Relaxed crystal structures

CsZn2(BO3)Cl2 (R32), relaxed in HSE06:
{"group": "R32", "cell": {"a": 5, "c": 29.177}, "sites": [["Cs", "3a", 0, 0, 0], ["Zn", "6c", 0, 0, 0.1907], ["B", "3b", 0, 0, 0.5], ["O", "9e", 0.2747, 0, 0.5], ["Cl", "6c", 0, 0, 0.2688]]}

CsBe2(BO3)F2 (R32), relaxed in HSE06:
{"group": "R32", "cell": {"a": 4.451, "c": 21.745}, "sites": [["Cs", "3a", 0, 0, 0], ["Be", "6c", 0, 0, 0.1922], ["B", "3b", 0, 0, 0.5], ["O", "9e", 0.3077, 0, 0.5], ["F", "6c", 0, 0, 0.2628]]}

KBe2(BO3)F2 (R32), relaxed in HSE06:
{"group": "R32", "cell": {"a": 4.417, "c": 19.308}, "sites": [["K", "3a", 0, 0, 0], ["Be", "6c", 0, 0, 0.1964], ["B", "3b", 0, 0, 0.5], ["O", "9e", 0.3092, 0, 0.5], ["F", "6c", 0, 0, 0.2755]]}

NaBe2(BO3)F2 (R32), relaxed in HSE06:
{"group": "R32", "cell": {"a": 4.387, "c": 17.511}, "sites": [["Na", "3a", 0, 0, 0], ["Be", "6c", 0, 0, 0.2003], ["B", "3b", 0, 0, 0.5], ["O", "9e", 0.3106, 0, 0.5], ["F", "6c", 0, 0, 0.287]]}

Be2(BO3)(HF2) (R32), relaxed in HSE06:
{"group": "R32", "cell": {"a": 4.431, "c": 19.237}, "sites": [["H", "3a", 0, 0, 0], ["Be", "6c", 0, 0, 0.1406], ["B", "3b", 0, 0, 0.5], ["O", "9e", 0.3086, 0, 0.5], ["F", "6c", 0, 0, 0.0583]]}

KLiB2O3F2 (R32), relaxed in HSE06:
{"group": "R32", "cell": {"a": 4.531, "c": 17.241}, "sites": [["K", "3a", 0, 0, 0], ["B", "6c", 0, 0, 0.1904], ["Li", "3b", 0, 0, 0.5], ["O", "9e", 0.3949, 0, 0.5], ["F", "6c", 0, 0, 0.2763]]}

Al2(BO3)F3 (R32), relaxed in HSE06:
{"group": "R32", "cell": {"a": 5.067, "c": 11.552}, "sites": [["F", "3a", 0, 0, 0], ["Al", "6c", 0, 0, 0.1598], ["B", "3b", 0, 0, 0.5], ["O", "9e", 0.2752, 0, 0.5], ["F", "6c", 0, 0, 0.3073]]}

RbBe2(BO3)F2 (R32), relaxed in HSE06:
{"group": "R32", "cell": {"a": 4.433, "c": 20.342}, "sites": [["Rb", "3a", 0, 0, 0], ["Be", "6c", 0, 0, 0.1945], ["B", "3b", 0, 0, 0.5], ["O", "9e", 0.3085, 0, 0.5], ["F", "6c", 0, 0, 0.2697]]}

ArBeB2O3F2 (R32), relaxed in HSE06:
{"group": "R32", "cell": {"a": 4.316, "c": 28.631}, "sites": [["Ar", "3a", 0, 0, 0], ["B", "6c", 0, 0, 0.1844], ["Be", "3b", 0, 0, 0.5], ["O", "9e", 0.3526, 0, 0.5], ["F", "6c", 0, 0, 0.2318]]}
